Relaxed structures from a DFT study of an adlayer of CHC on Si-terminated tetragonal MoSi2(112)

They can include metastable forms and reference structures, such as a clean host or a free molecule. Learned potentials proposed many of the starting structures, and made any amorphous part.

A slab (C14H7Mo24Si60), relaxed in rev-vdW-DF2 with the first 48 atoms held:
105
Lattice="12.8556 0 0 -3.222 9.6417 0 0 0 27.5" pbc="T T F"
Si 3.178 3.18 6
Si 9.606 3.18 6
Si -0.039 6.394 6
Si 6.389 6.394 6
Si 3.172 9.608 6
Si 9.6 9.608 6
Si 5.609 2.397 6.673
Si 12.036 2.397 6.673
Si 2.392 5.611 6.673
Si 8.82 5.611 6.673
Si -0.825 8.825 6.673
Si 5.603 8.825 6.673
Mo 1.581 1.583 7.321
Mo 8.009 1.583 7.321
Mo 4.793 4.797 7.321
Mo 11.22 4.797 7.321
Mo 1.576 8.011 7.321
Mo 8.004 8.011 7.321
Si 3.982 0.769 7.968
Si 10.41 0.769 7.968
Si 0.765 3.983 7.968
Si 7.193 3.983 7.968
Si 3.977 7.197 7.968
Si 10.404 7.197 7.968
Si 3.196 3.199 8.641
Si 9.624 3.199 8.641
Si -0.02 6.413 8.641
Si 6.407 6.413 8.641
Si 3.191 9.627 8.641
Si 9.619 9.627 8.641
Mo 5.597 2.385 9.289
Mo 12.024 2.385 9.289
Mo 2.38 5.599 9.289
Mo 8.808 5.599 9.289
Mo -0.836 8.813 9.289
Mo 5.591 8.813 9.289
Si 1.57 1.571 9.937
Si 7.997 1.571 9.937
Si 4.781 4.785 9.937
Si 11.209 4.785 9.937
Si 1.564 7.999 9.937
Si 7.992 7.999 9.937
Si 4 0.787 10.609
Si 10.428 0.787 10.609
Si 0.784 4.001 10.609
Si 7.212 4.001 10.609
Si 3.995 7.215 10.609
Si 10.423 7.215 10.609
Mo 3.18 3.203 11.298
Mo 9.623 3.189 11.256
Mo -0.017 6.424 11.26
Mo 6.418 6.406 11.266
Mo 3.213 9.607 11.302
Mo 9.608 9.636 11.326
Si 5.613 8.812 11.905
Si 5.596 2.418 11.956
Si 12.006 2.437 11.962
Si 2.397 5.589 12.011
Si 8.841 5.592 11.996
Si -0.822 8.828 12
Si 1.586 8.017 12.519
Si 1.585 1.598 12.623
Si 7.962 1.581 12.602
Si 11.209 4.821 12.561
Si 4.81 4.802 12.688
Si 8.058 8.011 12.666
Mo 4.047 0.763 13.129
Mo 10.375 0.777 13.113
Mo 7.267 3.978 13.149
Mo 0.736 4.059 13.142
Mo -2.41 7.21 13.176
Mo 4.06 7.183 13.193
Si 9.447 3.009 13.832
Si -0.232 6.283 13.821
Si 6.392 6.524 13.819
Si 12.668 0.313 13.935
Si 2.909 9.434 13.912
Si 3.026 3.103 14.181
Si 5.796 8.886 14.464
Si 5.41 3.327 14.753
Si -0.572 2.672 14.859
C -2.387 8.794 14.941
C 7.389 5.453 14.96
C 4.051 8.514 15.044
Si -0.608 9.461 15.033
C 10.654 3.6 15.149
C 1.981 4.316 15.098
Si 9.191 6.009 15.105
Si 2.412 6.134 15.054
C 3.378 1.531 15.19
C 0.817 7.027 15.158
C 4.816 1.626 15.344
C 0.665 3.948 15.487
C 6.837 4.25 15.508
C 3.845 7.175 15.566
C 10.184 7.539 15.559
C 0.599 8.232 15.748
C 10.303 4.685 15.887
H 5.354 0.965 16.038
H 0.108 4.704 16.064
H 4.695 6.714 16.087
H 7.449 3.695 16.235
H -1.835 7.167 16.174
H 1.312 8.584 16.512
H 10.908 4.984 16.76

A slab (C14H7Mo24Si60), relaxed in rev-vdW-DF2 with the first 48 atoms held:
105
Lattice="12.8556 0 0 -3.222 9.6417 0 0 0 27.5" pbc="T T F"
Si 3.178 3.18 6
Si 9.606 3.18 6
Si -0.039 6.394 6
Si 6.389 6.394 6
Si 3.172 9.608 6
Si 9.6 9.608 6
Si 5.609 2.397 6.673
Si 12.036 2.397 6.673
Si 2.392 5.611 6.673
Si 8.82 5.611 6.673
Si -0.825 8.825 6.673
Si 5.603 8.825 6.673
Mo 1.581 1.583 7.321
Mo 8.009 1.583 7.321
Mo 4.793 4.797 7.321
Mo 11.22 4.797 7.321
Mo 1.576 8.011 7.321
Mo 8.004 8.011 7.321
Si 3.982 0.769 7.968
Si 10.41 0.769 7.968
Si 0.765 3.983 7.968
Si 7.193 3.983 7.968
Si 3.977 7.197 7.968
Si 10.404 7.197 7.968
Si 3.196 3.199 8.641
Si 9.624 3.199 8.641
Si -0.02 6.413 8.641
Si 6.407 6.413 8.641
Si 3.191 9.627 8.641
Si 9.619 9.627 8.641
Mo 5.597 2.385 9.289
Mo 12.024 2.385 9.289
Mo 2.38 5.599 9.289
Mo 8.808 5.599 9.289
Mo -0.836 8.813 9.289
Mo 5.591 8.813 9.289
Si 1.57 1.571 9.937
Si 7.997 1.571 9.937
Si 4.781 4.785 9.937
Si 11.209 4.785 9.937
Si 1.564 7.999 9.937
Si 7.992 7.999 9.937
Si 4 0.787 10.609
Si 10.428 0.787 10.609
Si 0.784 4.001 10.609
Si 7.212 4.001 10.609
Si 3.995 7.215 10.609
Si 10.423 7.215 10.609
Mo 9.627 3.199 11.243
Mo 3.191 3.209 11.301
Mo -0.014 6.438 11.256
Mo 6.41 6.391 11.269
Mo 3.193 9.63 11.313
Mo 9.61 9.627 11.347
Si 5.635 2.398 11.913
Si 5.614 8.799 11.92
Si 12.004 2.417 11.973
Si 2.392 5.62 12.006
Si 8.867 5.611 11.96
Si -0.827 8.831 12.003
Si 1.595 8.032 12.532
Si 7.975 1.565 12.595
Si 11.218 4.821 12.555
Si 1.548 1.601 12.678
Si 4.764 4.804 12.723
Si 8.021 8.002 12.696
Mo 10.347 0.768 13.097
Mo 7.324 3.97 13.105
Mo 0.735 4.051 13.112
Mo 3.983 0.848 13.18
Mo -2.381 7.21 13.207
Mo 4.062 7.2 13.209
Si 9.468 2.994 13.81
Si -0.208 6.252 13.823
Si 6.372 6.496 13.825
Si 3.114 3.112 13.909
Si 12.55 0.219 14
Si 2.85 9.484 13.975
Si 5.427 3.131 14.465
Si 5.839 8.994 14.736
Si -0.706 9.059 14.697
Si -0.513 2.63 14.815
C 7.295 5.334 14.942
C 2.093 4.191 15.021
Si 2.496 6.063 15.04
C 4.024 8.535 15.034
C -2.531 8.675 14.977
C 10.702 3.527 15.131
Si 9.111 5.861 15.114
C 0.881 6.931 15.166
C 6.796 4.054 15.389
C 0.784 3.828 15.464
C 3.862 7.194 15.578
C 10.081 7.387 15.557
C 0.468 8.063 15.791
C 10.278 4.572 15.888
H 7.403 3.484 16.104
H 0.273 4.584 16.085
H 4.73 6.79 16.117
H -1.914 7.015 16.14
C 6.659 8.436 16.283
H 1.032 8.52 16.619
H 10.851 4.891 16.775
C 7.264 8.222 17.321
H 7.805 8.031 18.226

A slab (C18H9Mo24Si60), relaxed in rev-vdW-DF2 with the first 48 atoms held:
111
Lattice="12.8556 0 0 -3.222 9.6417 0 0 0 27.5" pbc="T T F"
Si 3.178 3.18 6
Si 9.606 3.18 6
Si -0.039 6.394 6
Si 6.389 6.394 6
Si 3.172 9.608 6
Si 9.6 9.608 6
Si 5.609 2.397 6.673
Si 12.036 2.397 6.673
Si 2.392 5.611 6.673
Si 8.82 5.611 6.673
Si -0.825 8.825 6.673
Si 5.603 8.825 6.673
Mo 1.581 1.583 7.321
Mo 8.009 1.583 7.321
Mo 4.793 4.797 7.321
Mo 11.22 4.797 7.321
Mo 1.576 8.011 7.321
Mo 8.004 8.011 7.321
Si 3.982 0.769 7.968
Si 10.41 0.769 7.968
Si 0.765 3.983 7.968
Si 7.193 3.983 7.968
Si 3.977 7.197 7.968
Si 10.404 7.197 7.968
Si 3.196 3.199 8.641
Si 9.624 3.199 8.641
Si -0.02 6.413 8.641
Si 6.407 6.413 8.641
Si 3.191 9.627 8.641
Si 9.619 9.627 8.641
Mo 5.597 2.385 9.289
Mo 12.024 2.385 9.289
Mo 2.38 5.599 9.289
Mo 8.808 5.599 9.289
Mo -0.836 8.813 9.289
Mo 5.591 8.813 9.289
Si 1.57 1.571 9.937
Si 7.997 1.571 9.937
Si 4.781 4.785 9.937
Si 11.209 4.785 9.937
Si 1.564 7.999 9.937
Si 7.992 7.999 9.937
Si 4 0.787 10.609
Si 10.428 0.787 10.609
Si 0.784 4.001 10.609
Si 7.212 4.001 10.609
Si 3.995 7.215 10.609
Si 10.423 7.215 10.609
Mo 3.188 9.604 11.233
Mo 3.171 3.197 11.294
Mo 9.61 3.191 11.29
Mo -0.011 6.417 11.263
Mo 6.449 6.423 11.258
Mo 9.619 9.637 11.3
Si 5.568 2.449 11.878
Si 11.992 2.416 11.999
Si 2.385 5.602 11.995
Si 8.828 5.617 11.995
Si -0.772 8.819 11.999
Si 5.579 8.792 12.009
Si 7.978 1.518 12.443
Si 1.642 1.649 12.602
Si 11.226 4.858 12.556
Si 1.626 8.073 12.626
Si 8.037 8.05 12.602
Mo 4.09 0.793 13.134
Si 4.629 4.575 13.069
Mo 10.367 0.799 13.201
Mo 0.701 4.03 13.205
Mo 7.256 3.979 13.153
Mo 4.016 7.144 13.194
Mo -2.411 7.224 13.154
Si 6.24 6.35 13.723
Si 0.07 0.189 13.786
Si 9.541 3.199 13.816
Si -0.176 6.351 13.795
Si 6.345 0.081 13.955
Si 2.955 3.16 14.213
C 7.368 1.823 14.282
C 11.738 1.047 14.942
C 8.723 1.664 14.915
Si 5.922 2.958 14.881
C -2.161 8.744 14.881
C 7.357 5.589 14.976
Si -0.459 9.486 15.034
Si -0.648 2.843 15.064
Si 2.454 6.218 15.051
Si 9.174 6.159 15.078
C 4.179 8.591 15.061
C 3.328 1.619 15.206
C 10.647 3.83 15.193
C 1.986 4.398 15.174
C 0.851 7.104 15.165
Si 5.834 9.515 15.181
C 4.731 1.641 15.416
C 7.672 9.561 15.354
C 3.927 7.253 15.543
H 8.18 8.602 15.517
C 0.676 4.07 15.622
C 7.048 4.327 15.554
C 10.292 7.587 15.572
H 8.967 2.221 15.84
C 0.671 8.268 15.847
C 10.213 4.855 15.95
H 5.194 0.894 16.083
H 0.142 4.907 16.11
H 4.734 6.771 16.109
H 7.852 3.927 16.196
H -1.778 7.169 16.225
H 1.349 8.515 16.678
H 10.732 5.113 16.889

A slab (C18H9Mo24Si60), relaxed in rev-vdW-DF2 with the first 48 atoms held:
111
Lattice="12.8556 0 0 -3.222 9.6417 0 0 0 27.5" pbc="T T F"
Si 3.178 3.18 6
Si 9.606 3.18 6
Si -0.039 6.394 6
Si 6.389 6.394 6
Si 3.172 9.608 6
Si 9.6 9.608 6
Si 5.609 2.397 6.673
Si 12.036 2.397 6.673
Si 2.392 5.611 6.673
Si 8.82 5.611 6.673
Si -0.825 8.825 6.673
Si 5.603 8.825 6.673
Mo 1.581 1.583 7.321
Mo 8.009 1.583 7.321
Mo 4.793 4.797 7.321
Mo 11.22 4.797 7.321
Mo 1.576 8.011 7.321
Mo 8.004 8.011 7.321
Si 3.982 0.769 7.968
Si 10.41 0.769 7.968
Si 0.765 3.983 7.968
Si 7.193 3.983 7.968
Si 3.977 7.197 7.968
Si 10.404 7.197 7.968
Si 3.196 3.199 8.641
Si 9.624 3.199 8.641
Si -0.02 6.413 8.641
Si 6.407 6.413 8.641
Si 3.191 9.627 8.641
Si 9.619 9.627 8.641
Mo 5.597 2.385 9.289
Mo 12.024 2.385 9.289
Mo 2.38 5.599 9.289
Mo 8.808 5.599 9.289
Mo -0.836 8.813 9.289
Mo 5.591 8.813 9.289
Si 1.57 1.571 9.937
Si 7.997 1.571 9.937
Si 4.781 4.785 9.937
Si 11.209 4.785 9.937
Si 1.564 7.999 9.937
Si 7.992 7.999 9.937
Si 4 0.787 10.609
Si 10.428 0.787 10.609
Si 0.784 4.001 10.609
Si 7.212 4.001 10.609
Si 3.995 7.215 10.609
Si 10.423 7.215 10.609
Mo 3.185 9.606 11.219
Mo 3.176 3.204 11.288
Mo 9.609 3.189 11.298
Mo -0.011 6.418 11.266
Mo 6.431 6.403 11.258
Mo 9.618 9.63 11.307
Si 5.567 2.424 11.891
Si 12.001 2.416 12.004
Si 2.375 5.615 12.015
Si 8.815 5.603 12.004
Si -0.769 8.812 12.01
Si 5.584 8.797 12.001
Si 8.011 1.508 12.385
Si 1.639 1.647 12.597
Si -1.621 4.854 12.558
Si 8.04 8.045 12.623
Si 1.639 8.097 12.647
Si 4.737 4.76 12.774
Mo 4.075 0.806 13.144
Mo 10.393 0.8 13.207
Mo 7.232 3.947 13.206
Mo 0.717 4.028 13.205
Mo 4.032 7.175 13.191
Mo 10.443 7.208 13.163
Si 6.305 6.486 13.74
Si 0.092 0.173 13.799
Si 9.541 3.213 13.838
Si -0.168 6.348 13.795
Si 6.34 0.209 14.04
C 7.434 1.811 14.153
Si 2.963 3.118 14.234
Si 5.421 3.357 14.787
C 11.759 1.044 14.95
C 8.725 1.673 14.887
C -2.147 8.717 14.898
C 7.357 5.565 14.95
Si 2.481 6.208 15.034
Si -0.625 2.841 15.07
Si 9.173 6.111 15.101
C 4.164 8.624 15.067
Si -0.437 9.45 15.07
C 3.339 1.57 15.241
C 10.668 3.821 15.211
C 2.014 4.385 15.174
C 0.874 7.085 15.162
Si 5.84 9.526 15.191
C 4.76 1.703 15.406
C 7.681 9.568 15.364
C 6.8 4.39 15.538
C 3.925 7.277 15.537
H 8.183 8.605 15.531
C 0.698 4.075 15.618
C 10.288 7.556 15.579
H 8.908 2.254 15.813
C 0.7 8.235 15.867
C 10.217 4.824 15.986
H 5.305 1.054 16.113
H 0.169 4.912 16.109
H 4.737 6.8 16.099
H -1.784 7.129 16.23
H 7.425 3.867 16.282
H 1.386 8.479 16.691
H 10.723 5.077 16.933

A slab (C18H9Mo24Si60), relaxed in rev-vdW-DF2 with the first 48 atoms held:
111
Lattice="12.8556 0 0 -3.222 9.6417 0 0 0 27.5" pbc="T T F"
Si 3.178 3.18 6
Si 9.606 3.18 6
Si -0.039 6.394 6
Si 6.389 6.394 6
Si 3.172 9.608 6
Si 9.6 9.608 6
Si 5.609 2.397 6.673
Si 12.036 2.397 6.673
Si 2.392 5.611 6.673
Si 8.82 5.611 6.673
Si -0.825 8.825 6.673
Si 5.603 8.825 6.673
Mo 1.581 1.583 7.321
Mo 8.009 1.583 7.321
Mo 4.793 4.797 7.321
Mo 11.22 4.797 7.321
Mo 1.576 8.011 7.321
Mo 8.004 8.011 7.321
Si 3.982 0.769 7.968
Si 10.41 0.769 7.968
Si 0.765 3.983 7.968
Si 7.193 3.983 7.968
Si 3.977 7.197 7.968
Si 10.404 7.197 7.968
Si 3.196 3.199 8.641
Si 9.624 3.199 8.641
Si -0.02 6.413 8.641
Si 6.407 6.413 8.641
Si 3.191 9.627 8.641
Si 9.619 9.627 8.641
Mo 5.597 2.385 9.289
Mo 12.024 2.385 9.289
Mo 2.38 5.599 9.289
Mo 8.808 5.599 9.289
Mo -0.836 8.813 9.289
Mo 5.591 8.813 9.289
Si 1.57 1.571 9.937
Si 7.997 1.571 9.937
Si 4.781 4.785 9.937
Si 11.209 4.785 9.937
Si 1.564 7.999 9.937
Si 7.992 7.999 9.937
Si 4 0.787 10.609
Si 10.428 0.787 10.609
Si 0.784 4.001 10.609
Si 7.212 4.001 10.609
Si 3.995 7.215 10.609
Si 10.423 7.215 10.609
Mo 3.184 9.587 11.224
Mo 9.616 3.197 11.267
Mo -0.003 6.418 11.262
Mo 3.204 3.228 11.377
Mo 6.434 6.403 11.38
Mo 9.619 9.634 11.365
Si 5.583 2.411 11.915
Si 5.557 8.813 11.923
Si 11.995 2.403 11.997
Si 2.42 5.612 12.028
Si 8.834 5.564 12.05
Si -0.796 8.807 12.008
Si 7.97 1.506 12.427
Si 11.229 4.847 12.534
Si 8.077 7.988 12.487
Si 1.59 1.594 12.554
Si 1.612 8.051 12.59
Si 4.839 4.781 12.792
Mo 10.367 0.71 13.078
Mo 4.055 0.762 13.121
Mo 0.729 4.042 13.138
Mo 7.305 3.846 13.178
Mo 4.079 7.206 13.239
Mo 10.433 7.223 13.213
Si 9.611 2.977 13.834
Si -0.182 6.316 13.782
Si 6.23 0.043 13.976
Si 2.921 3.013 14.03
Si 12.698 0.2 14.086
Si 6.352 6.497 14.065
C 7.451 1.649 14.337
C 7.912 8.706 14.26
C 8.853 1.373 14.892
Si -0.386 2.592 14.923
Si 6.066 2.801 14.942
Si 5.62 9.137 14.861
C 2.079 4.324 15.019
C 7.494 5.38 15.03
Si 2.446 6.129 14.979
C -2.207 8.751 15.009
C 10.818 3.556 15.148
Si 9.344 5.945 15.147
C 0.864 7.042 15.138
C 3.903 8.543 15.124
Si -0.475 9.444 15.071
C 3.317 1.581 15.191
C 7.045 8.065 15.236
C 4.724 1.596 15.4
C 0.803 3.925 15.513
C 7.235 4.124 15.598
C 3.819 7.183 15.579
C -2.49 7.468 15.569
C 0.691 8.205 15.829
H 9.114 1.721 15.909
C 10.449 4.612 15.914
H 5.148 0.838 16.083
H 0.259 4.683 16.101
H -1.64 7.061 16.141
H 8.072 3.691 16.173
H 4.654 6.788 16.174
H 7.406 7.697 16.205
H 1.388 8.443 16.647
H 11.033 4.891 16.808

A slab (C20H10Mo24Si60), relaxed in rev-vdW-DF2 with the first 48 atoms held:
114
Lattice="12.8556 0 0 -3.222 9.6417 0 0 0 27.5" pbc="T T F"
Si 3.178 3.18 6
Si 9.606 3.18 6
Si -0.039 6.394 6
Si 6.389 6.394 6
Si 3.172 9.608 6
Si 9.6 9.608 6
Si 5.609 2.397 6.673
Si 12.036 2.397 6.673
Si 2.392 5.611 6.673
Si 8.82 5.611 6.673
Si -0.825 8.825 6.673
Si 5.603 8.825 6.673
Mo 1.581 1.583 7.321
Mo 8.009 1.583 7.321
Mo 4.793 4.797 7.321
Mo 11.22 4.797 7.321
Mo 1.576 8.011 7.321
Mo 8.004 8.011 7.321
Si 3.982 0.769 7.968
Si 10.41 0.769 7.968
Si 0.765 3.983 7.968
Si 7.193 3.983 7.968
Si 3.977 7.197 7.968
Si 10.404 7.197 7.968
Si 3.196 3.199 8.641
Si 9.624 3.199 8.641
Si -0.02 6.413 8.641
Si 6.407 6.413 8.641
Si 3.191 9.627 8.641
Si 9.619 9.627 8.641
Mo 5.597 2.385 9.289
Mo 12.024 2.385 9.289
Mo 2.38 5.599 9.289
Mo 8.808 5.599 9.289
Mo -0.836 8.813 9.289
Mo 5.591 8.813 9.289
Si 1.57 1.571 9.937
Si 7.997 1.571 9.937
Si 4.781 4.785 9.937
Si 11.209 4.785 9.937
Si 1.564 7.999 9.937
Si 7.992 7.999 9.937
Si 4 0.787 10.609
Si 10.428 0.787 10.609
Si 0.784 4.001 10.609
Si 7.212 4.001 10.609
Si 3.995 7.215 10.609
Si 10.423 7.215 10.609
Mo 3.194 3.201 11.251
Mo 9.615 3.195 11.29
Mo -0.018 6.435 11.275
Mo 3.176 9.592 11.254
Mo 6.428 6.4 11.364
Mo -3.217 9.632 11.38
Si 5.563 2.392 11.936
Si 12.027 2.393 11.978
Si 2.385 5.574 12.047
Si 8.839 5.553 12.033
Si 5.559 8.801 11.954
Si -0.808 8.837 12.06
Si 7.984 1.513 12.426
Si 4.794 4.779 12.404
Si 8.059 7.989 12.431
Si 1.651 1.653 12.643
Si 11.223 4.83 12.551
Si 1.625 8.047 12.607
Mo 10.404 0.685 13.083
Mo 0.697 4.041 13.135
Mo 4.055 0.82 13.232
Mo 7.267 3.875 13.229
Mo 4.085 7.125 13.217
Mo 10.411 7.223 13.264
Si 9.611 2.951 13.831
Si -0.19 6.311 13.769
Si 6.271 0.054 13.979
Si 12.726 0.098 14.086
C 5.242 4.971 14.174
Si 6.567 6.275 14.175
C 8.035 8.522 14.221
C 7.494 1.601 14.326
Si 3.263 2.974 14.585
Si -0.435 2.509 14.827
Si 5.672 9.059 14.792
C 8.897 1.304 14.872
Si 2.419 6.013 14.965
C 4.757 3.99 15.15
C 1.996 4.191 15.055
C 0.877 6.976 15.122
C 3.938 8.468 15.053
C -2.154 8.744 15.086
Si 6.165 2.703 15.237
C 10.817 3.488 15.17
C 7.79 5.261 15.156
C 7.068 7.935 15.185
Si -0.414 9.369 15.193
Si 9.552 5.897 15.289
C 4.963 1.227 15.514
C 3.518 1.388 15.492
C 0.693 3.856 15.469
C 3.784 7.128 15.54
C 7.559 3.957 15.638
C -2.393 7.462 15.661
H 9.164 1.623 15.897
C 0.692 8.061 15.914
C 10.606 4.535 16.002
H 0.143 4.625 16.024
H 5.339 0.376 16.103
H 4.652 6.709 16.071
H 8.425 3.518 16.156
H 4.515 4.364 16.166
H -1.507 7.087 16.205
H 7.393 7.663 16.201
H 1.362 8.219 16.774
H 11.26 4.71 16.87

A slab (C20H10Mo24Si60), relaxed in rev-vdW-DF2 with the first 48 atoms held:
114
Lattice="12.8556 0 0 -3.222 9.6417 0 0 0 27.5" pbc="T T F"
Si 3.178 3.18 6
Si 9.606 3.18 6
Si -0.039 6.394 6
Si 6.389 6.394 6
Si 3.172 9.608 6
Si 9.6 9.608 6
Si 5.609 2.397 6.673
Si 12.036 2.397 6.673
Si 2.392 5.611 6.673
Si 8.82 5.611 6.673
Si -0.825 8.825 6.673
Si 5.603 8.825 6.673
Mo 1.581 1.583 7.321
Mo 8.009 1.583 7.321
Mo 4.793 4.797 7.321
Mo 11.22 4.797 7.321
Mo 1.576 8.011 7.321
Mo 8.004 8.011 7.321
Si 3.982 0.769 7.968
Si 10.41 0.769 7.968
Si 0.765 3.983 7.968
Si 7.193 3.983 7.968
Si 3.977 7.197 7.968
Si 10.404 7.197 7.968
Si 3.196 3.199 8.641
Si 9.624 3.199 8.641
Si -0.02 6.413 8.641
Si 6.407 6.413 8.641
Si 3.191 9.627 8.641
Si 9.619 9.627 8.641
Mo 5.597 2.385 9.289
Mo 12.024 2.385 9.289
Mo 2.38 5.599 9.289
Mo 8.808 5.599 9.289
Mo -0.836 8.813 9.289
Mo 5.591 8.813 9.289
Si 1.57 1.571 9.937
Si 7.997 1.571 9.937
Si 4.781 4.785 9.937
Si 11.209 4.785 9.937
Si 1.564 7.999 9.937
Si 7.992 7.999 9.937
Si 4 0.787 10.609
Si 10.428 0.787 10.609
Si 0.784 4.001 10.609
Si 7.212 4.001 10.609
Si 3.995 7.215 10.609
Si 10.423 7.215 10.609
Mo 3.17 3.184 11.228
Mo 9.606 3.192 11.299
Mo -0.002 6.418 11.278
Mo 6.412 6.395 11.301
Mo 3.176 9.611 11.261
Mo 9.626 9.633 11.311
Si 5.553 2.4 11.907
Si 12.009 2.401 11.994
Si 8.818 5.602 12.027
Si -0.776 8.829 12.024
Si 5.58 8.793 12.023
Si 2.34 5.586 12.058
Si 4.706 4.803 12.315
Si 7.983 1.531 12.438
Si 11.233 4.833 12.562
Si 8.053 8.054 12.607
Si 1.69 1.676 12.669
Si 1.635 8.075 12.65
Mo 4.087 0.823 13.221
Mo 10.363 0.78 13.184
Mo 0.709 4 13.231
Mo 7.199 4.016 13.223
Mo 4.072 7.11 13.24
Mo -2.406 7.209 13.169
Si 0.121 0.175 13.804
Si 9.517 3.175 13.817
Si -0.186 6.331 13.784
Si 6.377 6.365 13.94
Si 6.352 0.101 13.977
C 5.101 4.981 14.055
C 7.391 1.781 14.292
Si 3.061 3.054 14.643
C 11.734 0.974 14.939
C 8.774 1.601 14.869
C -2.119 8.742 14.918
Si -0.698 2.769 15.049
C 4.61 4.052 15.066
C 7.55 5.522 15.114
Si 2.423 6.12 15.062
C 0.854 7.036 15.148
C 4.127 8.576 15.091
Si -0.412 9.395 15.127
Si 5.831 9.42 15.107
Si 6.04 2.822 15.211
C 10.627 3.778 15.197
Si 9.312 6.143 15.181
C 1.897 4.296 15.274
C 7.666 9.478 15.307
C 3.448 1.435 15.439
H 8.175 8.516 15.442
C 4.89 1.324 15.528
C 0.548 4.05 15.612
C 7.352 4.191 15.586
C 3.845 7.243 15.566
C -2.497 7.595 15.628
H 9.043 2.075 15.834
C 0.658 8.128 15.927
C 10.342 4.825 15.99
H 0.002 4.903 16.046
H 5.281 0.481 16.119
H 8.234 3.818 16.122
H 4.422 4.467 16.078
H 4.675 6.755 16.094
H -1.691 7.198 16.272
H 1.304 8.297 16.801
H 10.941 5.025 16.894

A slab (C20H10Mo24Si60), relaxed in rev-vdW-DF2 with the first 48 atoms held:
114
Lattice="12.8556 0 0 -3.222 9.6417 0 0 0 27.5" pbc="T T F"
Si 3.178 3.18 6
Si 9.606 3.18 6
Si -0.039 6.394 6
Si 6.389 6.394 6
Si 3.172 9.608 6
Si 9.6 9.608 6
Si 5.609 2.397 6.673
Si 12.036 2.397 6.673
Si 2.392 5.611 6.673
Si 8.82 5.611 6.673
Si -0.825 8.825 6.673
Si 5.603 8.825 6.673
Mo 1.581 1.583 7.321
Mo 8.009 1.583 7.321
Mo 4.793 4.797 7.321
Mo 11.22 4.797 7.321
Mo 1.576 8.011 7.321
Mo 8.004 8.011 7.321
Si 3.982 0.769 7.968
Si 10.41 0.769 7.968
Si 0.765 3.983 7.968
Si 7.193 3.983 7.968
Si 3.977 7.197 7.968
Si 10.404 7.197 7.968
Si 3.196 3.199 8.641
Si 9.624 3.199 8.641
Si -0.02 6.413 8.641
Si 6.407 6.413 8.641
Si 3.191 9.627 8.641
Si 9.619 9.627 8.641
Mo 5.597 2.385 9.289
Mo 12.024 2.385 9.289
Mo 2.38 5.599 9.289
Mo 8.808 5.599 9.289
Mo -0.836 8.813 9.289
Mo 5.591 8.813 9.289
Si 1.57 1.571 9.937
Si 7.997 1.571 9.937
Si 4.781 4.785 9.937
Si 11.209 4.785 9.937
Si 1.564 7.999 9.937
Si 7.992 7.999 9.937
Si 4 0.787 10.609
Si 10.428 0.787 10.609
Si 0.784 4.001 10.609
Si 7.212 4.001 10.609
Si 3.995 7.215 10.609
Si 10.423 7.215 10.609
Mo 3.17 3.192 11.238
Mo -0.01 6.418 11.269
Mo 6.411 6.403 11.314
Mo 3.176 9.609 11.252
Mo 9.615 9.638 11.274
Mo 9.637 3.161 11.353
Si 5.54 2.409 11.911
Si 12.042 2.421 11.967
Si 2.34 5.58 12.035
Si 8.812 5.574 12.028
Si -0.787 8.829 12.031
Si 5.547 8.796 11.956
Si 4.736 4.803 12.336
Si 7.955 1.55 12.434
Si -1.607 4.823 12.586
Si 8.044 7.997 12.57
Si 1.628 8.082 12.631
Si 1.649 1.676 12.67
Mo 4.057 0.824 13.2
Mo 7.176 3.976 13.213
Mo 4.038 7.138 13.222
Mo 10.429 7.21 13.164
Mo 10.394 0.713 13.28
Mo 0.742 4.011 13.263
Si 9.529 9.639 13.697
Si -0.196 6.375 13.759
Si 9.538 3.17 13.931
Si 6.311 0.131 14.01
Si 6.397 6.383 14.041
C 5.089 5.036 14.091
C 7.427 1.717 14.289
Si 5.862 8.668 14.531
Si 3.028 3.121 14.623
C 8.841 1.647 14.773
C 11.472 0.904 14.934
C -2.244 8.81 14.887
Si 2.424 6.215 15.045
C 4.061 8.578 15.046
C 4.62 4.081 15.082
C 7.562 5.45 15.144
C 0.842 7.117 15.107
Si -0.521 9.455 15.065
Si 6.04 2.807 15.187
Si 9.287 6.161 15.211
Si -0.556 3.017 15.257
C 10.662 3.85 15.26
C 1.958 4.435 15.309
C 3.41 1.477 15.378
C 4.856 1.328 15.472
C 7.374 4.126 15.609
C 3.807 7.279 15.592
C 10.261 7.667 15.624
C 0.619 4.327 15.704
H 9.046 1.474 15.839
C 0.555 8.187 15.886
C 12.092 1.35 16.027
C 10.365 4.905 16.041
H 5.217 0.5 16.102
H 8.25 3.714 16.133
H 4.43 4.473 16.101
H 0.133 5.246 16.07
H 4.667 6.802 16.089
H -1.776 7.316 16.279
H 1.173 8.39 16.775
H 12.521 0.835 16.888
H 10.983 5.144 16.922
